Relaxed structures: F-43m GaP(110) on P21/c La2Si2O7(011)

4 cells of GaP(110) on 1 of La2Si2O7(011), with [001] along [100]; the film is strained by +2.7% and −0.2% in the plane and −0.2% along its normal. The learned potential PET-MAD placed the film on the substrate, for up to three pairs of terminations. DFT then relaxed up to 6 Å on each side of the interface, with the rest of the substrate held and the rest of the film rigid, and the same atoms of each slab alone.

The interface (40 Ga, 24 La, 84 O, 40 P and 24 Si atoms), relaxed in r2SCAN+rVV10:
212
Lattice="5.4243 0 0 -0.0936 15.7818 0 0 0 53.76" pbc="T T F"
La 4.159 8.813 6.726
La 4.361 2.788 6.932
O 2.598 10.458 6.943
O 1.254 2.454 7.159
O -0.059 10.707 7.302
O 0.51 7.665 7.385
O 4.003 0.796 7.545
La 3.93 12.674 7.935
Si 1.398 10.665 8.036
O 2.923 4.249 8.13
O 0.158 4.462 8.202
Si 1.486 3.535 8.335
O 3.037 7.548 8.25
O 5.3 14.545 8.61
Si 1.482 7.847 8.676
O 1.75 12.05 8.768
Si 4.056 15.571 8.792
O 2.789 14.564 8.926
O 1.398 9.43 9.106
La 4.201 5.778 9.577
O 1.453 2.929 9.877
O 0.997 6.945 9.91
O 4.534 12.316 10.022
O 4.272 0.711 10.14
La 1.281 13.653 10.516
O 3.96 10.018 11.097
Si 1.524 3.777 11.264
O 2.748 4.847 11.262
O 3.736 7.356 11.349
Si 4.138 11.605 11.41
O 0.158 4.639 11.543
Si 4.211 0.273 11.691
O -0.082 15.005 12.041
Si 3.972 8.756 12.086
O 2.79 12.223 12.075
O 2.753 15.262 12.117
La 1.401 6.818 12.241
O -0.044 11.924 12.406
O 4.497 1.539 12.646
O 1.871 2.879 12.555
O 5.337 8.669 12.982
O 2.748 8.839 13.189
La 4.075 3.812 13.38
La 1.358 0.878 13.54
La 4.066 13.662 13.813
La 1.349 10.728 13.973
O 2.677 5.701 14.164
O 0.087 5.87 14.372
O 0.927 13.001 14.707
O 3.553 11.661 14.798
O 0.044 2.616 14.947
La 4.023 7.722 15.112
O 2.578 15.059 15.236
O 2.634 2.317 15.278
Si 1.452 5.784 15.267
O -0.011 15.317 15.312
Si 1.214 14.267 15.661
O 5.299 9.881 15.769
Si 1.278 2.92 15.96
O 1.738 7.153 16.067
Si 3.943 10.743 16.063
O 2.71 9.691 16.173
O 1.448 4.509 16.269
La 4.108 0.986 16.753
O 1.217 13.835 17.224
O 0.888 2.108 17.295
O 4.537 7.585 17.338
O 4.113 11.64 17.409
La 1.317 8.707 17.881
O 3.976 5.184 18.365
O 2.715 0.002 18.461
O 3.686 2.54 18.566
Si 1.388 14.732 18.57
Si 4.147 6.773 18.673
O 0.031 15.594 18.864
Si 4.117 11.208 18.972
O 5.342 10.158 19.321
Si 3.973 3.909 19.366
O 2.79 7.377 19.355
O 2.753 10.415 19.397
La 1.401 1.971 19.521
O 5.38 7.077 19.686
O 1.778 13.814 19.835
O 4.404 12.474 19.926
O 5.337 3.823 20.262
O 2.748 3.993 20.469
La 3.982 14.747 20.66
La 1.264 11.813 20.82
La 4.066 8.816 21.094
La 1.349 5.881 21.253
O 2.677 0.854 21.444
O 0.087 1.024 21.652
O 0.927 8.154 21.987
O 3.553 6.814 22.078
O -0.049 13.551 22.227
La 4.023 2.875 22.392
O 2.588 13.338 22.365
Si 1.448 0.925 22.525
O 2.578 10.213 22.516
O -0.034 10.462 22.581
Si 1.195 9.428 22.924
O 5.271 5.043 23.093
Si 1.255 13.856 23.158
O 1.683 2.336 23.259
O 2.709 4.844 23.363
Si 3.919 5.934 23.383
O 1.367 15.45 23.541
La 3.779 11.789 24.078
O 1.26 8.938 24.448
O 1.268 12.971 24.493
O 4.041 6.765 24.795
O 4.369 2.766 24.919
La 1.233 3.922 24.991
O 5.208 10.784 25.747
O 4.163 13.534 25.716
Si 1.107 9.824 25.806
O 2.322 10.904 25.94
O 4.312 0.44 26.11
Si 3.827 2.041 26.244
Si 3.983 6.055 26.298
O 2.226 2.119 26.434
O 5.32 5.186 26.431
O 2.55 5.346 26.358
La 0.897 12.661 26.69
Si 3.723 14.741 26.652
O 1.024 8.771 26.995
O 2.149 14.785 26.98
O 4.612 2.478 27.651
La 1.203 6.768 27.713
O 4.074 6.991 27.668
La 0.91 0.762 27.754
O 4.709 14.565 28.004
Ga 3.952 2.773 29.511
P 2.594 4.655 29.53
P 2.575 12.501 29.518
Ga 3.805 6.678 29.697
P 2.579 8.658 29.685
P 2.875 0.704 29.826
Ga 3.895 14.424 29.778
Ga 3.726 10.576 30.064
P 0.047 2.706 31.419
P 0.035 6.598 31.441
Ga 1.424 4.632 31.527
Ga 1.355 12.549 31.546
P 0.026 14.507 31.535
Ga 1.402 0.75 31.606
Ga 1.325 8.587 31.611
P 0.02 10.582 31.601
Ga 4.116 2.689 33.408
Ga 4.084 6.613 33.423
P 2.783 0.713 33.497
P 2.752 4.648 33.467
P 2.726 8.582 33.494
Ga 4.025 10.573 33.499
P 2.708 12.546 33.472
Ga 4.038 14.52 33.452
Ga 1.397 0.708 35.377
P 0.049 2.678 35.377
Ga 1.373 4.654 35.377
P 0.026 6.623 35.377
Ga 1.35 8.599 35.377
P 0.002 10.569 35.377
Ga 1.327 12.544 35.377
P -0.021 14.514 35.377
P 2.773 0.705 37.294
Ga 4.097 2.681 37.294
P 2.75 4.65 37.294
Ga 4.074 6.626 37.294
P 2.726 8.596 37.294
Ga 4.05 10.572 37.294
P 2.703 12.541 37.294
Ga 4.027 14.517 37.294
Ga 1.397 0.708 39.211
P 0.049 2.678 39.211
Ga 1.373 4.654 39.211
P 0.026 6.623 39.211
Ga 1.35 8.599 39.211
P 0.002 10.569 39.211
Ga 1.327 12.544 39.211
P -0.021 14.514 39.211
P 2.773 0.705 41.128
Ga 4.097 2.681 41.128
P 2.75 4.65 41.128
Ga 4.074 6.626 41.128
P 2.726 8.596 41.128
Ga 4.05 10.572 41.128
P 2.703 12.541 41.128
Ga 4.027 14.517 41.128
Ga 1.383 0.709 43.021
Ga 1.36 4.654 43.021
Ga 1.337 8.6 43.021
Ga 1.313 12.545 43.021
P 0.027 2.678 43.055
P 0.003 6.623 43.055
P -0.02 10.569 43.055
P -0.044 14.514 43.055
P 2.773 0.702 44.95
Ga 4.096 2.678 45.022
P 2.749 4.648 44.95
Ga 4.073 6.624 45.022
P 2.726 8.593 44.95
Ga 4.049 10.569 45.022
P 2.703 12.539 44.95
Ga 4.026 14.514 45.022
Ga 1.016 0.705 46.478
Ga 0.993 4.65 46.478
Ga 0.97 8.596 46.478
Ga 0.946 12.541 46.478
P 5.314 2.671 47.06
P 5.291 6.617 47.06
P 5.267 10.562 47.06
P 5.244 14.508 47.06

The strained slab of F-43m GaP(110) alone (40 Ga and 40 P atoms), relaxed in r2SCAN+rVV10:
80
Lattice="5.4243 0 0 -0.0936 15.7818 0 0 0 30.72" pbc="T T F"
P 2.63 0.679 6.553
P 2.606 4.625 6.553
P 2.584 8.57 6.552
P 2.56 12.515 6.553
Ga 3.733 2.658 7.135
Ga 3.709 6.603 7.134
Ga 3.687 10.549 7.135
Ga 3.662 14.495 7.134
Ga 1.41 0.686 8.59
Ga 1.387 4.632 8.591
Ga 1.364 8.577 8.59
Ga 1.34 12.523 8.591
P 0.064 2.656 8.664
P 0.04 6.601 8.664
P 0.018 10.546 8.664
P -0.008 14.492 8.664
P 2.765 0.686 10.558
Ga 4.098 2.662 10.592
P 2.741 4.631 10.559
Ga 4.074 6.608 10.592
P 2.718 8.577 10.558
Ga 4.052 10.553 10.591
P 2.695 12.522 10.559
Ga 4.028 14.499 10.592
Ga 1.411 0.689 12.485
P 0.063 2.658 12.485
Ga 1.388 4.634 12.485
P 0.04 6.604 12.485
Ga 1.364 8.579 12.485
P 0.016 10.549 12.485
Ga 1.341 12.525 12.485
P -0.007 14.495 12.485
P 2.787 0.685 14.402
Ga 4.111 2.661 14.402
P 2.764 4.631 14.402
Ga 4.088 6.607 14.402
P 2.74 8.576 14.402
Ga 4.064 10.552 14.402
P 2.717 12.522 14.402
Ga 4.041 14.498 14.402
Ga 1.411 0.689 16.319
P 0.063 2.658 16.319
Ga 1.388 4.634 16.319
P 0.04 6.604 16.319
Ga 1.364 8.579 16.319
P 0.016 10.549 16.319
Ga 1.341 12.525 16.319
P -0.007 14.495 16.319
P 2.787 0.685 18.236
Ga 4.111 2.661 18.236
P 2.764 4.631 18.236
Ga 4.088 6.607 18.236
P 2.74 8.576 18.236
Ga 4.064 10.552 18.236
P 2.717 12.522 18.236
Ga 4.041 14.498 18.236
Ga 1.397 0.689 20.129
Ga 1.374 4.635 20.129
Ga 1.351 8.58 20.129
Ga 1.327 12.526 20.129
P 0.041 2.658 20.163
P 0.017 6.604 20.163
P -0.006 10.549 20.163
P -0.03 14.495 20.163
P 2.787 0.683 22.058
Ga 4.11 2.659 22.13
P 2.763 4.628 22.058
Ga 4.087 6.604 22.13
P 2.74 8.574 22.058
Ga 4.063 10.549 22.13
P 2.717 12.519 22.058
Ga 4.04 14.495 22.13
Ga 1.031 0.685 23.586
Ga 1.007 4.631 23.586
Ga 0.984 8.576 23.586
Ga 0.96 12.522 23.586
P 5.328 2.652 24.168
P 5.305 6.597 24.168
P 5.282 10.543 24.168
P 5.258 14.488 24.168
